Relaxed crystal structures

LuTa3O9 (P21/m), relaxed in HSE06:
{"group": "P2_1/m", "cell": {"a": 5.211, "b": 7.413, "c": 8.221, "beta": 92.55}, "sites": [["Lu", "2e", 0.0337, 0.25, 0.4351], ["Ta", "2a", 0, 0, 0], ["Ta", "4f", 0.4715, 0.0073, 0.6963], ["O", "2e", 0.1001, 0.25, 0.9779], ["O", "2e", 0.3314, 0.25, 0.6517], ["O", "2e", 0.4168, 0.25, 0.3147], ["O", "4f", 0.1473, 0.5659, 0.7838], ["O", "4f", 0.2567, 0.5449, 0.468], ["O", "4f", 0.3267, 0.556, 0.1205]]}

LuTa3O9 (P21/m), relaxed in HSE06:
{"group": "P2_1/m", "cell": {"a": 6.365, "b": 7.557, "c": 6.243, "beta": 95.38}, "sites": [["Lu", "2e", 0.056, 0.25, 0.4485], ["Ta", "2d", 0.5, 0, 0.5], ["Ta", "4f", 0.7671, -0.001, 0.0764], ["O", "2e", 0.4191, 0.25, 0.463], ["O", "2e", 0.1849, 0.25, 0.8166], ["O", "2e", 0.7414, 0.25, 0.0861], ["O", "4f", 0.791, 0.0398, 0.4299], ["O", "4f", 0.0758, 1.0605, 0.167], ["O", "4f", 0.4611, 0.9764, 0.1811]]}

LuTa3O9 (P21/m), relaxed in HSEsol:
{"group": "P2_1/m", "cell": {"a": 6.316, "b": 7.513, "c": 6.2, "beta": 95.57}, "sites": [["Lu", "2e", 0.0555, 0.25, 0.4475], ["Ta", "2d", 0.5, 0, 0.5], ["Ta", "4f", 0.7672, -0.0014, 0.0775], ["O", "2e", 0.4187, 0.25, 0.4606], ["O", "2e", 0.183, 0.25, 0.8143], ["O", "2e", 0.7407, 0.25, 0.0904], ["O", "4f", 0.7921, 0.0391, 0.4305], ["O", "4f", 0.0767, 0.0615, 0.1669], ["O", "4f", 0.4611, 0.974, 0.1807]]}
